Relaxed surfaces of Cr5B3 (I4/mcm)

Miller indices refer to the conventional cell with roughly a = 5.4 Å, c = 9.9 Å. A slab's termination, or an adsorbate's site, needn't be the most stable one. Unless it was free, the lattice is the bulk crystal's, which may come from another functional.

A (111) slab (36 B and 60 Cr atoms), relaxed in r2SCAN with the first 39 atoms held:
96
Lattice="7.6511 0 0 -3.8256 10.5779 0 0 0 25.1194" pbc="T T F"
Cr 4.427 0.649 10.524
Cr 7.05 0.649 10.524
Cr -1.913 8.071 10.707
B 1.913 9.559 10.846
B 1.913 4.232 10.945
B 0 6.896 10.896
B 3.826 6.896 10.896
Cr -1.913 5.721 11.085
Cr 0.601 2.564 11.267
Cr 3.224 2.564 11.267
Cr 1.913 0.175 11.747
B -1.01 3.905 11.787
B 4.835 3.905 11.787
Cr 1.913 7.636 11.828
Cr 0 9.194 11.787
Cr 3.826 9.194 11.787
Cr 0.601 5.247 12.308
Cr 3.224 5.247 12.308
Cr 5.738 2.09 12.49
B 1.913 3.579 12.629
B 0 0.915 12.679
B 3.826 0.915 12.679
B -1.913 8.829 12.729
Cr 1.913 10.318 12.868
Cr -0.601 7.162 13.05
Cr 4.427 7.162 13.05
Cr 5.738 4.772 13.53
Cr 1.913 1.655 13.611
Cr 0 3.214 13.571
Cr 3.826 3.214 13.571
B 1.01 8.503 13.571
B 2.816 8.503 13.571
Cr -3.224 9.844 14.091
Cr -0.601 9.844 14.091
Cr 1.913 6.687 14.273
B -1.913 8.176 14.413
B 5.738 2.849 14.512
B 0 5.512 14.462
B 3.826 5.512 14.462
B -1.913 5.414 7.441
Cr 1.913 9.486 7.36
B 0.078 8.436 7.512
B 3.748 8.436 7.512
Cr 1.913 7.232 7.796
Cr -0.577 3.91 7.906
Cr 4.402 3.91 7.906
B 1.049 5.25 8.076
B 2.777 5.25 8.076
Cr 0.09 0.015 8.182
Cr 3.735 0.015 8.182
Cr 5.738 1.557 8.329
Cr -1.913 8.771 8.35
Cr -0.567 6.603 8.559
Cr 4.393 6.603 8.559
B 0.078 2.218 9.015
B 3.747 2.218 9.015
Cr 1.913 3.488 8.965
B 5.738 4.962 9.107
B 1.913 10.24 9.194
Cr 1.913 1.105 9.407
Cr 0.61 8.567 9.555
Cr 3.216 8.567 9.555
Cr 1.913 6.154 9.93
Cr 0.006 4.606 9.978
Cr 3.819 4.606 9.978
B -2.814 9.871 9.98
B -1.011 9.871 9.98
Cr 5.738 2.976 10.058
Cr 1.913 4.352 14.649
Cr 4.423 1.185 14.882
Cr 7.054 1.185 14.882
Cr 1.913 9.448 15.285
B 1.012 2.549 15.396
B 2.814 2.549 15.396
Cr 0.001 7.825 15.374
Cr 3.825 7.825 15.374
Cr -1.913 6.216 15.489
Cr -0.595 3.847 15.826
Cr 4.421 3.847 15.826
Cr 1.913 0.706 15.963
B 1.913 7.47 16.239
B -0.086 10.109 16.315
B 3.912 10.109 16.315
B 5.738 2.282 16.397
Cr -1.913 8.889 16.399
Cr 0.612 5.821 16.553
Cr 3.213 5.821 16.553
Cr 1.913 3.749 16.877
Cr 5.738 0.225 16.955
Cr 0.066 1.65 17.06
Cr 3.759 1.65 17.06
B -1.044 7.108 17.189
B 4.869 7.108 17.189
Cr 0.556 8.411 17.47
Cr 3.269 8.411 17.47
B 1.913 6.893 17.867

A (211) slab (30 B and 50 Cr atoms), relaxed in r2SCAN with the first 29 atoms held:
80
Lattice="6.2409 0 0 -0.794 9.8416 0 0 0 25.7516" pbc="T T F"
Cr 4.679 6.361 10.725
Cr -0.036 0.484 10.974
Cr 3.86 3.736 11.041
B 5.844 2.69 11.252
Cr 0.711 7.986 11.41
B 0.378 5.868 11.497
B 4.828 8.346 11.562
Cr 1.551 4.083 11.84
B 3.721 9.661 12.117
B 2.723 2.298 12.182
Cr 2.391 0.18 12.269
B 3.499 5.475 12.427
Cr 5.483 4.429 12.638
Cr 3.138 7.681 12.705
Cr 4.664 1.804 12.954
Cr 5.447 6.868 13.015
Cr 0.783 2.089 13.075
Cr 1.515 6.054 13.324
Cr 5.411 9.306 13.391
B 1.154 8.26 13.602
B 2.723 1.596 13.847
Cr 3.056 3.714 13.76
B 0.932 4.074 13.912
Cr 3.102 9.652 14.189
B -0.175 5.389 14.467
B 4.274 7.868 14.532
Cr 3.942 5.749 14.619
B 5.844 1.203 14.777
Cr 1.587 0.157 14.988
Cr 4.223 2.912 7.258
B -0.158 8.359 7.444
B 4.999 0.922 7.504
Cr 4.074 8.697 7.713
B -0.337 4.289 7.832
Cr 1.475 3.074 8.074
Cr 5.546 6.418 8.112
Cr 0.763 0.475 8.279
Cr 1.573 5.562 8.256
Cr 3.097 0.817 8.421
Cr 3.935 4.743 8.696
Cr 1.496 8.028 8.68
B 3.465 6.9 8.763
Cr 5.376 2.423 9.001
B 5.06 0.308 9.16
B 3.246 2.788 9.15
Cr 5.425 8.362 9.5
B 2.166 4.093 9.744
B 0.412 6.571 9.831
Cr 0.069 4.458 9.959
B 1.145 9.734 10.059
Cr 3.118 8.672 10.303
Cr 1.567 2.107 10.354
Cr 3.874 1.303 10.646
Cr 2.33 6.072 10.566
Cr 5.482 3.402 15.039
Cr -0.015 7.38 15.301
Cr 1.576 2.577 15.392
Cr 2.316 7.669 15.456
Cr 3.879 1.769 15.678
Cr 1.537 5.067 15.717
B 3.507 3.995 15.968
Cr 4.574 9.266 16.035
B 4.236 7.161 16.187
B 2.474 9.657 16.329
Cr 5.453 5.376 16.514
B 0.367 3.588 16.824
B 2.193 1.112 16.938
Cr 0.07 1.43 17.069
Cr 3.149 5.712 17.349
B 1.187 6.83 17.267
Cr 0.667 8.968 17.259
Cr 2.298 3.102 17.563
Cr 4.703 3.432 17.742
Cr 3.084 8.146 17.733
Cr 4.142 0.971 17.868
Cr 5.345 7.314 17.909
B 4.944 9.385 18.129
Cr 0.577 5.027 18.306
B 0.397 2.997 18.455
B 4.813 5.373 18.574
